Relaxed surfaces of Hg3ZnS4 (P-43m)

Miller indices refer to the conventional cell with roughly a = 5.9 Å. A slab's termination, or an adsorbate's site, needn't be the most stable one. Unless it was free, the lattice is the bulk crystal's, which may come from another functional.

A (100) slab (9 Hg, 12 S and 3 Zn atoms), relaxed in r2SCAN+rVV10 with the first 12 atoms held:
24
Lattice="5.7574 0 0 0 5.7574 0 0 0 29.8827" pbc="T T F"
S 1.349 1.349 11.298
S 4.408 4.408 11.298
Hg 2.879 0 12.827
Hg 0 2.879 12.827
S 4.408 1.349 14.357
S 1.349 4.408 14.357
Zn 0 0 15.706
Hg 2.879 2.879 15.706
S 1.349 1.349 17.055
S 4.408 4.408 17.055
Hg 2.879 0 18.585
Hg 0 2.879 18.585
Hg 2.879 0 6.982
Hg 0 2.879 6.982
S 4.429 1.328 8.582
S 1.328 4.429 8.582
Hg 2.879 2.879 9.921
Zn 0 0 9.98
S 4.348 1.41 20.047
S 1.41 4.348 20.047
Zn 0 0 21.266
Hg 2.879 2.879 21.934
S 1.286 1.286 22.677
S 4.472 4.472 22.677
